Relaxed structures from a DFT study of O on N's site at the threading mixed (a+c) dislocation in GaN (P63mc)

They can include metastable forms and reference structures, such as a clean host or a free molecule. Learned potentials proposed many of the starting structures, and made any amorphous part.

The defect in the dipole's cell (Ga336N335O, charge +1), relaxed in r2SCAN:
672
Lattice="19.2073 -19.3712 2.4399 18.9034 19.3712 -3.2153 0 0 10.3674" pbc="T T T"
N 21.725 9.212 -1.77
N 16.996 11.972 -1.824
N 23.355 11.993 -1.786
N 20.198 11.976 -1.737
N 15.584 14.806 -1.744
N 18.782 14.756 -1.625
N 21.952 14.76 -1.62
Ga 28.046 7.452 -1.52
Ga 13.712 10.109 -1.504
Ga 15.31 7.265 -1.361
Ga 26.46 10.164 -1.377
N 20.649 17.535 -1.409
N 17.473 17.563 -1.405
Ga 15.4 12.912 -1.25
Ga 24.918 7.427 -1.209
Ga 16.923 10.094 -1.243
Ga 23.314 10.158 -1.176
Ga 24.955 12.917 -1.181
Ga 26.617 4.725 -1.145
Ga 18.56 7.337 -1.13
Ga 21.765 7.386 -1.085
Ga 20.136 10.124 -1.132
Ga 18.615 12.887 -1.093
Ga 21.801 12.905 -1.073
Ga 23.505 4.655 -0.951
Ga 17.236 15.69 -0.952
Ga 20.334 4.609 -0.918
Ga 20.405 15.672 -0.912
Ga 28.586 2.108 -0.82
Ga 22.284 1.871 -0.653
Ga 25.43 1.942 -0.723
Ga 19.109 18.453 -0.687
Ga 35.349 0.977 -0.613
Ga 32.206 1.259 -0.614
Ga 19.131 1.821 -0.635
Ga 30.292 -0.481 -0.513
Ga 24.169 -0.873 -0.365
Ga 27.256 -0.72 -0.392
N 32.571 4.779 -0.389
N 7.088 4.649 -0.273
Ga 12.849 0.539 -0.127
Ga 34.172 3.782 -0.12
N 10.36 4.581 -0.101
N 8.87 7.409 -0.052
Ga 28.99 -3.271 0.039
Ga 9.887 0.844 0.036
Ga 6.741 0.916 0.047
Ga 3.581 0.923 0.063
N 10.538 10.226 0.125
N 29.551 4.807 0.247
N 12.125 7.325 0.242
O 31.723 -4.593 0.316
Ga 16.78 -3.801 0.303
Ga 5.452 3.701 0.27
Ga 8.659 3.668 0.339
N 13.726 4.404 0.415
N 27.982 7.475 0.419
Ga 7.215 6.476 0.46
N 13.748 10.144 0.468
Ga 11.931 3.573 0.567
N 15.341 7.266 0.611
N 26.412 10.186 0.567
N 12.202 -4.773 0.718
Ga 31.186 4.096 0.695
Ga 10.431 6.414 0.655
N 24.894 7.421 0.736
N 16.936 10.106 0.723
N 15.41 12.945 0.719
Ga 15.396 -6.59 0.821
Ga 31.357 -6.41 0.845
N 26.591 4.697 0.797
N 18.574 7.323 0.833
N 20.129 10.13 0.824
N 23.288 10.168 0.774
N 24.906 12.949 0.767
N 10.647 -7.437 0.875
N 17.13 4.497 0.929
Ga 29.608 6.613 0.868
N 21.764 7.375 0.868
Ga 12.086 9.195 0.901
N 18.6 12.91 0.866
N 21.768 12.929 0.88
N 33.488 -1.691 1.042
N 20.36 4.579 1.041
N 23.517 4.627 0.999
Ga 13.679 6.279 1.037
N 17.2 15.721 1.008
N 20.36 15.705 1.043
N 28.644 2.02 1.129
Ga 28.025 9.278 1.051
N 7.56 -7.386 1.233
Ga 13.843 -4.064 1.177
N 25.475 1.891 1.234
Ga 15.306 9.141 1.225
Ga 13.764 11.977 1.156
Ga 12.279 -6.585 1.325
N 9.232 -4.665 1.264
N 35.368 1.016 1.345
N 32.254 1.316 1.325
N 16.006 1.637 1.347
N 19.159 1.778 1.324
N 22.319 1.837 1.304
Ga 26.505 6.539 1.301
Ga 24.889 9.251 1.338
N 19.064 18.492 1.266
Ga 33.296 -3.564 1.354
N 30.286 -0.504 1.403
Ga 28.191 3.848 1.385
Ga 16.965 6.385 1.416
Ga 18.534 9.184 1.424
Ga 16.981 11.954 1.396
Ga 23.359 11.991 1.448
Ga 10.698 -9.239 1.489
N 6.176 -4.606 1.5
Ga 23.376 6.482 1.512
Ga 21.733 9.221 1.461
Ga 20.188 11.967 1.491
Ga 15.579 14.769 1.492
N 11.204 -1.984 1.56
N 21.059 -0.964 1.637
N 24.209 -0.915 1.588
N 27.321 -0.805 1.551
Ga 15.6 3.507 1.585
Ga 20.2 6.444 1.55
Ga 18.765 14.735 1.604
Ga 21.936 14.745 1.612
N 8.067 -1.846 1.686
N 14.758 -1.364 1.697
N 17.89 -1.058 1.709
Ga 18.809 3.647 1.739
Ga 25.13 3.746 1.663
Ga 9.173 -6.503 1.775
Ga 10.836 -3.822 1.845
N 4.91 -1.829 1.77
Ga 35.163 -0.858 1.777
N 12.831 0.571 1.802
Ga 21.994 3.699 1.756
N 34.146 3.856 1.814
Ga 17.464 17.538 1.821
Ga 20.628 17.515 1.819
N 22.994 -3.709 1.907
N 26.167 -3.66 1.912
N 29.308 -3.452 1.856
Ga 32.096 -0.597 1.89
N 19.853 -3.751 1.998
N 3.606 0.946 2.018
N 6.766 0.944 2.001
N 9.902 0.887 1.987
Ga 23.953 0.96 2.014
Ga 27.135 1.07 1.956
Ga 30.368 1.503 2.006
N 23.077 -14.721 2.128
N 24.81 -6.458 2.14
Ga 7.78 -3.706 2.136
Ga 17.662 0.828 2.094
Ga 20.794 0.911 2.059
Ga 33.858 2.005 2.131
N 19.906 -14.723 2.194
N 23.271 -9.226 2.25
N 21.617 -6.49 2.167
N 16.76 -3.884 2.239
Ga 14.652 0.576 2.245
N 5.478 3.725 2.228
N 21.634 -11.981 2.267
N 24.835 -11.962 2.253
N 20.093 -9.251 2.348
N 26.494 -9.187 2.317
N 28.066 -6.385 2.3
Ga 4.656 -3.689 2.265
Ga 22.689 -1.836 2.349
Ga 25.845 -1.773 2.317
Ga 29.005 -1.615 2.278
N 8.692 3.705 2.302
N 16.787 -14.663 2.383
N 18.477 -11.973 2.426
N 18.469 -6.542 2.356
Ga 19.537 -1.885 2.419
Ga 12.879 -1.402 2.402
Ga 9.713 -1 2.387
N 7.241 6.497 2.42
Ga 19.622 -18.449 2.541
Ga 16.382 -2.038 2.522
Ga 3.367 -0.92 2.504
Ga 6.534 -0.926 2.459
N 11.966 3.602 2.526
N 31.064 3.747 2.506
N 16.938 -9.261 2.608
Ga 24.623 -4.581 2.622
N 10.468 6.437 2.621
Ga 21.484 -15.681 2.731
N 15.338 -11.94 2.742
Ga 21.465 -4.625 2.663
Ga 27.894 -4.46 2.68
Ga 11.567 1.702 2.719
Ga 2.059 1.85 2.745
Ga 8.392 1.822 2.732
Ga 5.224 1.856 2.72
Ga 18.344 -15.676 2.842
Ga 23.23 -7.371 2.822
N 15.339 -6.562 2.759
N 31.403 -6.336 2.797
Ga 18.374 -4.688 2.841
N 29.548 6.539 2.806
Ga 20.066 -12.919 2.939
Ga 23.228 -12.904 2.853
Ga 21.697 -10.154 2.929
Ga 24.877 -10.119 2.906
Ga 20.083 -7.414 2.934
Ga 26.439 -7.312 2.878
Ga 7.107 4.62 2.949
Ga 32.673 4.675 2.858
N 12.122 9.201 2.873
Ga 28.087 -10.103 3.046
N 13.79 -9.242 3
N 13.725 -3.777 2.994
N 13.737 6.298 3.015
N 27.975 9.244 2.992
Ga 18.552 -10.166 3.109
Ga 10.364 4.534 3.111
N 13.735 12.053 3.125
Ga 16.942 -12.888 3.172
N 12.208 -11.895 3.188
Ga 16.965 -7.444 3.222
Ga 29.675 -7.263 3.177
N 26.451 6.49 3.244
Ga 8.855 7.387 3.164
N 15.323 9.161 3.194
N 12.217 -6.527 3.265
Ga 15.312 -4.724 3.317
N 33.246 -3.558 3.287
N 28.097 3.744 3.325
N 24.86 9.233 3.284
Ga 10.493 10.199 3.337
Ga 15.415 -10.146 3.437
N 10.641 -9.206 3.431
N 16.986 6.374 3.38
N 18.54 9.188 3.384
N 21.723 9.213 3.414
N 16.979 11.984 3.362
N 20.191 11.979 3.448
N 23.352 11.994 3.398
N 15.537 3.52 3.523
Ga 29.698 4.747 3.492
N 20.187 6.424 3.507
N 23.343 6.449 3.462
Ga 12.083 7.293 3.451
N 15.514 14.83 3.454
Ga 13.834 -12.802 3.584
Ga 31.723 -4.629 3.62
N 25.068 3.687 3.608
Ga 13.758 4.411 3.65
N 18.76 14.762 3.563
N 21.945 14.761 3.565
Ga 13.841 -7.447 3.66
N 9.111 -6.461 3.718
N 35.131 -0.825 3.728
N 18.767 3.619 3.697
N 21.946 3.656 3.709
Ga 28.046 7.451 3.663
Ga 13.695 10.136 3.678
N 10.739 -3.736 3.78
N 32.091 -0.597 3.823
Ga 15.306 7.273 3.822
Ga 26.459 10.164 3.807
N 20.646 17.535 3.775
N 17.468 17.567 3.779
Ga 12.27 -10.107 3.858
N 27.083 0.989 3.913
N 30.298 1.351 3.944
Ga 16.915 10.102 3.941
Ga 15.375 12.93 3.933
Ga 12.352 -4.727 3.964
N 17.615 0.787 4.043
N 20.744 0.861 4.012
N 23.898 0.902 3.969
Ga 26.619 4.721 4.04
Ga 24.918 7.426 3.975
Ga 23.313 10.158 4.008
Ga 24.954 12.916 4.003
Ga 10.714 -7.416 4.12
N 7.711 -3.655 4.082
N 33.848 2.079 4.08
Ga 17.086 4.547 4.142
Ga 18.558 7.341 4.054
Ga 21.765 7.385 4.099
Ga 20.133 10.126 4.051
Ga 18.605 12.891 4.091
Ga 21.797 12.905 4.111
N 4.599 -3.649 4.216
N 28.97 -1.758 4.234
N 14.614 0.549 4.178
Ga 23.508 4.65 4.232
Ga 17.199 15.697 4.231
N 22.646 -1.889 4.302
N 25.812 -1.838 4.27
Ga 33.495 -1.711 4.279
N 12.824 -1.325 4.337
N 9.652 -0.946 4.346
Ga 20.336 4.609 4.266
Ga 20.393 15.673 4.272
N 19.49 -1.941 4.373
N 6.474 -0.879 4.414
Ga 28.594 2.093 4.367
N 19.643 -18.423 4.497
Ga 7.587 -7.385 4.474
Ga 9.263 -4.69 4.509
N 16.381 -2.117 4.472
N 3.313 -0.879 4.457
Ga 19.134 1.821 4.549
Ga 22.291 1.868 4.53
Ga 25.447 1.922 4.46
Ga 19.104 18.453 4.497
N 21.423 -4.667 4.613
N 24.614 -4.62 4.578
Ga 35.351 0.977 4.572
Ga 32.207 1.253 4.568
Ga 15.984 1.71 4.57
N 21.502 -15.659 4.684
Ga 6.171 -4.622 4.737
N 27.909 -4.538 4.662
Ga 30.307 -0.512 4.664
N 11.503 1.789 4.676
N 2.008 1.889 4.698
N 5.178 1.896 4.675
N 8.352 1.872 4.688
N 18.348 -15.648 4.792
N 23.239 -12.887 4.808
N 23.215 -7.388 4.777
N 26.451 -7.333 4.843
N 18.3 -4.746 4.785
Ga 11.152 -2.072 4.794
Ga 24.196 -0.882 4.818
Ga 27.335 -0.796 4.781
N 32.571 4.779 4.793
N 20.059 -12.904 4.889
N 21.684 -10.152 4.88
N 24.887 -10.116 4.864
N 20.04 -7.434 4.881
Ga 8.036 -1.88 4.914
Ga 14.73 -1.285 4.935
Ga 17.872 -0.997 4.931
Ga 21.04 -0.925 4.864
N 7.088 4.649 4.911
N 28.119 -10.1 5.013
Ga 4.885 -1.851 4.999
N 16.912 -12.868 5.113
N 18.518 -10.167 5.053
N 29.736 -7.272 5.149
Ga 22.984 -3.674 5.133
Ga 26.181 -3.622 5.126
Ga 12.85 0.539 5.057
Ga 34.171 3.781 5.064
N 10.361 4.581 5.083
N 8.871 7.408 5.132
N 16.897 -7.477 5.164
Ga 19.845 -3.712 5.231
Ga 9.887 0.844 5.219
Ga 3.582 0.923 5.247
Ga 6.742 0.916 5.231
Ga 18.107 -17.508 5.256
N 15.195 -4.817 5.253
Ga 29.436 -3.514 5.347
N 10.537 10.227 5.312
Ga 19.959 -14.756 5.429
Ga 23.113 -14.748 5.357
N 15.358 -10.167 5.378
Ga 21.615 -6.463 5.399
Ga 24.792 -6.427 5.367
N 29.552 4.807 5.43
N 12.125 7.326 5.426
N 13.764 -12.853 5.523
Ga 21.663 -11.991 5.5
Ga 24.842 -11.972 5.479
Ga 23.274 -9.214 5.479
Ga 26.475 -9.183 5.537
Ga 28.021 -6.364 5.508
N 31.376 -4.406 5.451
Ga 16.784 -3.801 5.487
Ga 5.452 3.701 5.454
Ga 8.66 3.668 5.523
Ga 16.861 -14.712 5.624
Ga 20.118 -9.241 5.584
N 13.766 -7.483 5.6
Ga 18.49 -6.514 5.597
N 13.726 4.405 5.599
Ga 7.215 6.476 5.643
N 27.982 7.475 5.603
N 13.744 10.153 5.648
Ga 18.528 -11.99 5.665
N 12.207 -10.14 5.797
Ga 16.984 -9.271 5.849
Ga 11.931 3.573 5.75
Ga 10.431 6.414 5.838
N 15.339 7.269 5.794
N 26.412 10.187 5.751
N 12.202 -4.773 5.901
Ga 31.187 4.096 5.879
N 24.894 7.422 5.92
N 16.933 10.111 5.906
N 15.404 12.953 5.901
Ga 15.402 -11.978 5.984
Ga 15.397 -6.59 6.004
Ga 31.29 -6.313 6.012
N 26.591 4.698 5.98
N 18.573 7.324 6.016
N 20.128 10.132 6.007
N 23.287 10.169 5.957
N 18.596 12.912 6.05
N 24.906 12.949 5.951
N 10.647 -7.438 6.059
N 17.129 4.499 6.112
Ga 29.608 6.613 6.052
N 21.763 7.375 6.052
Ga 12.087 9.197 6.084
N 21.767 12.929 6.063
Ga 13.846 -9.272 6.244
N 33.484 -1.676 6.235
N 20.36 4.579 6.225
N 23.516 4.628 6.182
Ga 13.679 6.28 6.22
Ga 28.025 9.278 6.235
N 17.18 15.725 6.188
N 20.353 15.706 6.226
N 28.643 2.022 6.315
Ga 13.76 11.989 6.332
Ga 12.276 -11.934 6.431
N 7.559 -7.387 6.417
N 9.232 -4.665 6.448
Ga 13.845 -4.064 6.359
N 25.473 1.892 6.416
Ga 15.304 9.145 6.405
Ga 12.279 -6.585 6.509
Ga 33.145 -3.549 6.501
N 35.367 1.017 6.53
N 32.247 1.322 6.508
N 16.005 1.638 6.53
N 19.159 1.779 6.507
N 22.318 1.837 6.487
Ga 26.505 6.54 6.484
Ga 24.889 9.252 6.521
N 19.059 18.492 6.45
N 30.28 -0.51 6.587
Ga 28.192 3.85 6.567
Ga 16.965 6.387 6.599
Ga 18.532 9.186 6.607
Ga 21.732 9.222 6.645
Ga 16.976 11.96 6.578
Ga 23.358 11.991 6.632
Ga 10.698 -9.24 6.673
N 6.173 -4.606 6.684
N 11.204 -1.984 6.744
N 27.314 -0.808 6.725
Ga 20.199 6.445 6.734
Ga 23.376 6.483 6.695
Ga 20.186 11.969 6.674
Ga 15.546 14.779 6.657
N 21.059 -0.963 6.819
N 24.208 -0.914 6.772
Ga 15.599 3.508 6.768
Ga 25.129 3.748 6.843
Ga 18.753 14.738 6.782
Ga 21.932 14.746 6.795
N 8.066 -1.847 6.87
N 14.759 -1.363 6.88
N 17.89 -1.057 6.892
Ga 18.808 3.648 6.922
Ga 21.993 3.7 6.938
Ga 9.172 -6.503 6.959
Ga 10.835 -3.822 7.029
N 4.909 -1.83 6.954
Ga 35.155 -0.859 6.962
N 12.831 0.571 6.986
N 34.145 3.858 6.997
Ga 17.455 17.538 7.003
Ga 20.624 17.515 7.002
N 22.993 -3.708 7.087
N 26.163 -3.661 7.082
Ga 32.09 -0.587 7.076
Ga 27.129 1.069 7.123
N 18.057 -17.462 7.209
N 19.853 -3.75 7.181
N 29.326 -3.472 7.248
N 3.605 0.945 7.202
N 6.765 0.944 7.185
N 9.901 0.887 7.171
Ga 20.793 0.911 7.241
Ga 23.951 0.96 7.196
Ga 30.363 1.504 7.189
N 23.077 -14.722 7.312
N 24.811 -6.461 7.326
Ga 7.779 -3.706 7.32
Ga 17.661 0.828 7.277
Ga 33.855 2.006 7.313
N 19.906 -14.723 7.378
N 24.834 -11.964 7.437
N 23.271 -9.227 7.433
N 21.617 -6.49 7.351
N 16.761 -3.883 7.422
Ga 4.652 -3.689 7.449
Ga 28.968 -1.606 7.435
Ga 14.651 0.576 7.429
N 5.478 3.725 7.412
N 21.634 -11.982 7.45
N 20.093 -9.251 7.531
N 26.492 -9.192 7.5
N 18.47 -6.542 7.54
N 28.061 -6.398 7.477
Ga 22.686 -1.836 7.529
Ga 25.837 -1.777 7.492
N 8.692 3.705 7.486
N 16.787 -14.663 7.567
N 18.477 -11.973 7.61
Ga 19.536 -1.885 7.602
Ga 12.879 -1.403 7.586
Ga 9.712 -1 7.57
Ga 6.533 -0.927 7.642
N 7.242 6.498 7.604
Ga 19.624 -18.449 7.725
Ga 16.382 -2.038 7.705
Ga 3.365 -0.92 7.688
N 11.966 3.602 7.71
N 31.063 3.753 7.69
N 16.938 -9.261 7.791
Ga 21.463 -4.625 7.844
Ga 24.614 -4.582 7.793
Ga 27.828 -4.482 7.85
N 10.468 6.436 7.805
Ga 21.484 -15.681 7.914
N 15.338 -11.94 7.926
N 15.339 -6.562 7.943
Ga 11.567 1.701 7.902
Ga 2.058 1.849 7.929
Ga 8.392 1.822 7.916
Ga 5.223 1.856 7.904
Ga 18.344 -15.676 8.026
Ga 23.228 -12.904 8.037
Ga 23.23 -7.373 8.006
N 31.388 -6.311 8.003
Ga 18.374 -4.688 8.024
Ga 32.673 4.678 8.043
N 29.548 6.542 7.989
Ga 20.066 -12.92 8.123
Ga 21.697 -10.155 8.113
Ga 24.876 -10.121 8.09
Ga 20.083 -7.414 8.118
Ga 26.438 -7.319 8.063
Ga 7.107 4.621 8.133
N 12.124 9.2 8.057
Ga 28.087 -10.104 8.229
N 13.79 -9.242 8.184
N 13.725 -3.776 8.177
N 13.737 6.296 8.198
N 27.976 9.245 8.175
Ga 18.552 -10.166 8.292
Ga 10.363 4.533 8.295
Ga 8.856 7.388 8.348
N 13.781 12.004 8.3
Ga 16.942 -12.888 8.356
N 12.208 -11.895 8.371
Ga 16.965 -7.444 8.406
Ga 29.671 -7.261 8.358
N 12.217 -6.526 8.448
N 26.451 6.494 8.427
N 15.335 9.145 8.376
Ga 15.312 -4.724 8.5
N 33.182 -3.541 8.479
N 28.096 3.754 8.507
N 24.861 9.234 8.467
Ga 10.495 10.199 8.521
Ga 15.415 -10.146 8.621
N 10.641 -9.206 8.614
N 16.99 6.369 8.563
N 23.342 6.452 8.645
Ga 12.082 7.29 8.635
N 18.546 9.183 8.567
N 15.536 3.519 8.707
Ga 29.699 4.751 8.675
N 20.188 6.422 8.69
Ga 13.834 -12.802 8.767
Ga 13.841 -7.447 8.844
Ga 31.623 -4.572 8.789
N 25.063 3.697 8.789
Ga 13.757 4.41 8.833
N 9.111 -6.461 8.902
N 35.12 -0.824 8.914
N 18.767 3.618 8.88
N 21.944 3.658 8.892
Ga 12.27 -10.107 9.042
N 10.738 -3.736 8.964
N 32.073 -0.589 9.013
Ga 12.352 -4.727 9.147
N 27.059 1.023 9.085
N 30.292 1.368 9.128
N 17.612 0.788 9.226
N 20.739 0.862 9.195
N 23.888 0.909 9.152
Ga 10.714 -7.416 9.304
N 7.71 -3.655 9.265
N 33.847 2.081 9.262
Ga 17.086 4.545 9.326
N 4.597 -3.649 9.4
N 28.88 -1.63 9.388
N 14.612 0.549 9.362
N 22.629 -1.889 9.483
N 25.781 -1.827 9.452
Ga 33.478 -1.71 9.454
N 12.823 -1.325 9.521
N 9.652 -0.946 9.53
N 19.482 -1.941 9.556
N 3.311 -0.879 9.641
N 6.473 -0.879 9.598
N 19.642 -18.423 9.681
Ga 7.587 -7.385 9.658
Ga 9.263 -4.69 9.692
N 16.378 -2.117 9.655
N 21.404 -4.671 9.795
N 24.56 -4.63 9.752
N 27.753 -4.557 9.805
Ga 15.982 1.711 9.754
N 21.502 -15.66 9.868
Ga 6.169 -4.621 9.92
N 11.503 1.789 9.86
N 2.007 1.889 9.882
N 5.178 1.896 9.858
N 8.351 1.872 9.872
N 18.348 -15.648 9.975
N 23.239 -12.888 9.992
N 24.887 -10.116 10.048
N 23.21 -7.392 9.961
N 26.452 -7.334 10.03
N 18.293 -4.748 9.968
Ga 11.151 -2.072 9.978
Ga 21.029 -0.923 10.048
N 20.059 -12.905 10.072
N 21.683 -10.154 10.064
N 20.037 -7.436 10.065
Ga 8.036 -1.88 10.097
Ga 14.728 -1.285 10.118
Ga 17.867 -0.997 10.115
N 18.517 -10.168 10.237
N 28.121 -10.095 10.196
Ga 4.883 -1.851 10.183
N 16.912 -12.868 10.297
N 16.896 -7.477 10.348
N 29.748 -7.246 10.338
Ga 22.952 -3.673 10.32
Ga 26.074 -3.614 10.324
Ga 18.105 -17.508 10.439
N 15.192 -4.817 10.437
Ga 19.833 -3.712 10.415
Ga 23.113 -14.748 10.541
Ga 19.959 -14.757 10.613
N 15.358 -10.167 10.561
Ga 21.611 -6.465 10.583
Ga 24.785 -6.432 10.55
N 13.765 -12.851 10.707
Ga 21.663 -11.992 10.684
Ga 24.843 -11.972 10.663
Ga 23.273 -9.217 10.663
Ga 26.474 -9.182 10.723
Ga 28.014 -6.351 10.706
Ga 16.861 -14.712 10.808
Ga 18.528 -11.991 10.849
Ga 20.117 -9.243 10.768
N 13.765 -7.483 10.783
Ga 18.488 -6.514 10.781
N 12.207 -10.139 10.981
Ga 16.984 -9.272 11.033
Ga 15.402 -11.978 11.168
Ga 13.847 -9.272 11.428
Ga 12.277 -11.933 11.614
N 18.055 -17.461 12.393
